Relaxed surfaces of Na4Ta2AlGaO10 (Pmc21)

Miller indices refer to the conventional cell with roughly a = 13.9 Å, b = 5.7 Å, c = 5.5 Å. A slab's termination, or an adsorbate's site, needn't be the most stable one. Unless it was free, the lattice is the bulk crystal's, which may come from another functional.

A (010) slab (4 Al, 4 Ga, 16 Na, 40 O and 8 Ta atoms), relaxed in r2SCAN:
72
Lattice="5.514 0 0 0 13.9504 0 0 0 26.07" pbc="T T F"
O 1.053 3.585 7.823
O 1.053 10.366 7.823
O 0.609 6.975 7.924
Na 5.305 1.83 8.24
Na 5.305 12.121 8.24
O 2.942 1.584 8.329
O 2.942 12.367 8.329
Ga 2.255 6.975 8.392
Na 5.274 5.214 8.819
O 3.015 5.348 8.844
O 3.015 8.603 8.844
Na 5.274 8.736 8.819
Ta 2.489 3.401 8.878
Ta 2.489 10.55 8.878
Al 3.142 0 9.16
O 4.873 0 9.497
O 4.371 3.289 9.99
O 4.371 10.662 9.99
O 2.074 0 10.55
O 1.65 3.213 10.514
O 1.65 10.738 10.514
Al 0.349 0 10.937
O 0.191 5.381 11.263
O 0.191 8.569 11.263
Na 2.593 5.133 11.476
Na 2.593 8.817 11.476
Ta 5.379 3.441 11.574
Ta 5.379 10.509 11.574
O 5.51 1.475 11.871
Na 2.786 1.684 11.899
Na 2.786 12.266 11.899
O 5.51 12.475 11.871
Ga 5.284 6.975 12.096
O 3.461 6.975 12.377
O 3.95 3.626 12.812
O 3.95 10.324 12.812
O 1.193 3.626 13.258
O 1.193 10.324 13.258
O 0.704 6.975 13.693
Ga 2.527 6.975 13.974
O 2.753 1.475 14.199
Na 0.029 1.684 14.171
Na 0.029 12.266 14.171
O 2.753 12.475 14.199
Ta 2.622 3.441 14.496
Ta 2.622 10.509 14.496
Na 5.35 5.133 14.594
Na 5.35 8.817 14.594
O 2.948 5.381 14.807
O 2.948 8.569 14.807
Al 3.106 0 15.133
O 4.831 0 15.52
O 4.407 3.213 15.556
O 4.407 10.738 15.556
O 1.614 3.289 16.08
O 1.614 10.662 16.08
O 2.116 0 16.573
Al 0.385 0 16.91
Ta 5.246 3.401 17.192
O 0.258 5.348 17.226
O 0.258 8.603 17.226
Ta 5.246 10.55 17.192
Na 2.517 5.214 17.251
Na 2.517 8.736 17.251
O 0.185 1.584 17.741
Ga 5.012 6.975 17.678
O 0.185 12.367 17.741
Na 2.548 1.83 17.83
Na 2.548 12.121 17.83
O 3.366 6.975 18.146
O 3.81 3.585 18.247
O 3.81 10.366 18.247

A (110) slab (4 Al, 4 Ga, 16 Na, 40 O and 8 Ta atoms), relaxed in r2SCAN with the first 26 atoms held:
72
Lattice="5.514 0 0 0 15.0622 0 0 0 25.5741" pbc="T T F"
Na 5.349 4.289 10.933
Na 2.825 11.881 10.895
O 2.848 4.591 10.991
O 5.473 12.197 10.965
Ta 2.717 2.66 11.39
Ta 5.474 10.261 11.36
O 2.716 0.724 11.785
O 0.091 8.33 11.759
Na 2.592 8.631 11.817
Na 0.068 1.04 11.855
O 4.215 2.96 12.71
O 4.047 10.556 12.671
O 1.289 10.628 12.846
O 1.458 3.022 12.864
O 2.716 12.993 12.922
O 0.091 5.391 12.955
Ga 5.2 7.181 13.146
Na 2.592 5.215 13.207
Na 0.068 12.816 13.192
Al 3.03 14.718 13.159
O 3.386 7.288 13.407
O 4.727 14.882 13.562
Ta 5.474 3.73 14.019
Ta 2.717 11.332 13.991
O 1.97 0.18 14.448
O 0.629 7.775 14.603
Na 0.613 10.639 6.861
O 2.965 10.288 7.391
O 0.349 2.802 7.451
Na 2.626 2.641 7.637
O 0.938 8.451 7.747
O 3.934 0.829 7.873
O 3.519 4.706 8.019
Ga 5.262 4.379 8.053
O 5.123 12.255 8.082
Al 3.633 11.518 8.484
Ta 2.378 8.968 8.678
Ta 5.371 1.396 8.805
O 2.309 12.606 8.996
O 0.731 5.452 9.071
Ga 2.56 5.484 9.409
O 3.04 7.302 9.411
Al 0.575 12.923 9.373
O 0.446 14.729 9.449
Na 5.305 7.522 9.571
Na 2.771 14.9 9.612
O 4.081 10.175 9.749
O 1.578 2.268 9.842
O 1.447 9.84 10.034
O 4.392 2.299 10.09
Al 0.272 0.352 14.883
Ga 2.47 7.882 14.911
O 4.353 11.946 14.928
O 5.43 2.061 15.122
Na 2.888 2.319 15.064
O 1.531 4.332 15.071
O 4.213 4.546 15.114
O 2.834 9.668 15.103
Na 0.029 9.904 15.108
O 1.525 12.126 15.179
Na 5.19 6.574 16.325
O 0.15 14.4 16.335
O 2.969 6.842 16.353
Na 2.42 14.112 16.372
Ta 2.384 4.971 16.632
Ta 5.137 12.517 16.563
Na 5.299 3.204 17.348
Na 2.514 10.735 17.319
O 0.331 11.028 17.34
O 3.134 3.521 17.431
O 3.614 12.71 17.512
O 0.868 5.21 17.583

A (011) slab (6 Al, 6 Ga, 24 Na, 60 O and 12 Ta atoms), relaxed in r2SCAN with the first 36 atoms held:
108
Lattice="7.9159 0 0 0 13.9504 0 0 0 25.8" pbc="T T F"
Na 2.916 5.131 11.406
Na 2.916 8.819 11.406
Na 6.721 1.774 11.582
O 5.904 6.975 11.57
Na 6.721 12.177 11.582
O 0.205 0 11.75
O 0.846 3.23 11.657
O 5.048 3.67 11.66
Na 7.15 5.131 11.674
Na 7.15 8.819 11.674
O 5.048 10.28 11.66
O 0.846 10.721 11.657
Na 3.021 1.774 11.832
Na 3.021 12.177 11.832
O 3.057 6.975 12.648
Ga 4.842 6.975 13.067
O 4.744 1.508 13.354
O 4.744 12.443 13.354
Al 0.465 0 13.479
O 2.992 3.67 13.507
O 0.698 5.389 13.451
O 0.698 8.562 13.451
O 2.992 10.28 13.507
Ta 1.046 3.449 13.607
Ta 5.005 3.449 13.608
Ta 1.046 10.501 13.607
Ta 5.005 10.501 13.608
O 6.96 3.23 13.751
Ga 1.591 6.975 13.754
O 6.96 10.721 13.751
O 1.308 1.508 13.86
O 1.308 12.443 13.86
O 5.171 5.389 13.952
O 5.171 8.562 13.952
Al 5.15 0 14.185
O 6.886 0 14.394
Na 2.962 1.9 7.502
Na 7.026 4.989 7.485
O 1.596 6.975 7.456
Na 7.026 8.961 7.485
Na 2.962 12.051 7.502
O 4.82 3.345 7.675
O 1.074 3.634 7.656
Na 2.866 5.203 7.71
Na 2.866 8.748 7.71
O 1.074 10.317 7.656
O 4.82 10.605 7.675
O 4.212 0 7.776
Na 6.43 1.572 8.005
Na 6.43 12.378 8.005
O 6.797 6.975 8.617
Ga 0.735 6.975 9.015
O 0.536 1.473 9.35
O 0.536 12.478 9.35
Al 4.251 0 9.507
Ta 0.911 3.438 9.467
Ta 4.846 3.481 9.512
Ta 0.911 10.512 9.467
Ta 4.846 10.47 9.512
O 6.818 3.685 9.557
O 4.429 5.42 9.557
O 4.429 8.53 9.557
O 6.818 10.266 9.557
O 2.865 3.198 9.778
Ga 5.386 6.975 9.772
O 2.865 10.752 9.778
O 5.085 1.529 9.951
O 1.032 5.373 9.97
O 1.032 8.577 9.97
O 5.085 12.421 9.951
Al 1.03 0 10.178
O 2.756 0 10.46
Na 7.048 5.209 15.243
Na 7.048 8.742 15.243
Na 2.97 1.758 15.398
Na 2.97 12.193 15.398
Na 3.314 5.168 15.599
O 2.012 6.975 15.604
Na 3.314 8.783 15.599
O 4.867 3.249 15.708
O 1.203 3.679 15.712
O 1.203 10.271 15.712
O 4.867 10.701 15.708
O 4.375 0 15.793
Na 7.1 1.724 15.85
Na 7.1 12.226 15.85
O 7.161 6.975 16.647
Ga 1.032 6.975 17.17
Ta 5.011 3.375 17.53
Ta 1.082 3.548 17.528
Ta 1.082 10.402 17.528
Ta 5.011 10.575 17.53
Al 4.593 0 17.562
O 0.846 1.537 17.636
O 7.032 3.65 17.581
Ga 5.627 6.975 17.56
O 7.032 10.3 17.581
O 0.846 12.413 17.636
O 4.866 5.376 17.714
O 4.866 8.575 17.714
O 3.076 3.263 17.806
O 3.076 10.687 17.806
O 5.38 1.56 17.912
O 5.38 12.39 17.912
Al 1.515 0 18.012
O 1.288 5.361 18.025
O 1.288 8.59 18.025
O 3.118 0 18.429

A (001) slab (4 Al, 4 Ga, 16 Na, 40 O and 8 Ta atoms), relaxed in r2SCAN with the first 31 atoms held:
72
Lattice="5.6795 0 0 0 13.9504 0 0 0 26.0961" pbc="T T F"
Ga 3.767 6.975 11.36
Na 1.228 5.131 11.51
Na 1.228 8.819 11.51
O 3.896 1.508 11.634
Ta 4.26 3.449 11.634
Ta 4.26 10.501 11.634
O 3.896 12.443 11.634
Na 1.599 1.774 11.742
Na 1.599 12.177 11.742
O 4.619 5.389 11.765
O 4.619 8.562 11.765
Al 4.766 0 11.948
O 2.194 6.975 12.303
O 2.745 3.67 12.964
O 2.745 10.28 12.964
O 5.596 3.23 13.132
O 5.596 10.721 13.132
O 5.201 0 13.645
Ga 1.913 6.975 14.117
Na 4.451 5.131 14.267
Na 4.451 8.819 14.267
O 1.783 1.508 14.391
Ta 1.419 3.449 14.391
Ta 1.419 10.501 14.391
O 1.783 12.443 14.391
Na 4.08 1.774 14.499
O 1.061 5.389 14.522
O 1.061 8.562 14.522
Na 4.08 12.177 14.499
Al 0.914 0 14.705
O 3.486 6.975 15.06
O 2.731 3.713 7.583
O 2.731 10.238 7.583
Na 3.636 1.601 7.718
Na 3.636 12.35 7.718
O 4.941 0 8.122
O 1.543 1.551 8.844
Na 4.281 5.015 8.766
O 0.828 5.395 8.751
O 0.828 8.555 8.751
Na 4.281 8.936 8.766
O 1.543 12.399 8.844
Ta 1.56 3.438 8.941
Ga 1.62 6.975 8.875
Ta 1.56 10.512 8.941
Al 0.594 0 9.159
O 3.306 6.975 9.522
O 5.497 3.369 10.132
O 5.497 10.581 10.132
O 2.719 3.787 10.345
O 2.719 10.163 10.345
O 0.5 0 10.924
O 5.549 3.123 15.691
O 5.549 10.828 15.691
O 2.678 3.534 15.891
O 2.678 10.416 15.891
O 0.313 0 16.4
Ga 3.412 6.975 16.919
Ta 4.403 3.453 17.11
Ta 4.403 10.497 17.11
Al 4.453 0 17.172
Na 1.461 1.914 17.218
Na 1.461 12.037 17.218
O 3.683 1.503 17.338
O 4.374 5.333 17.261
O 4.374 8.617 17.261
O 3.683 12.447 17.338
O 2.022 6.975 17.983
Na 0.78 5.307 18.348
Na 0.78 8.644 18.348
O 5.608 3.168 18.441
O 5.608 10.783 18.441
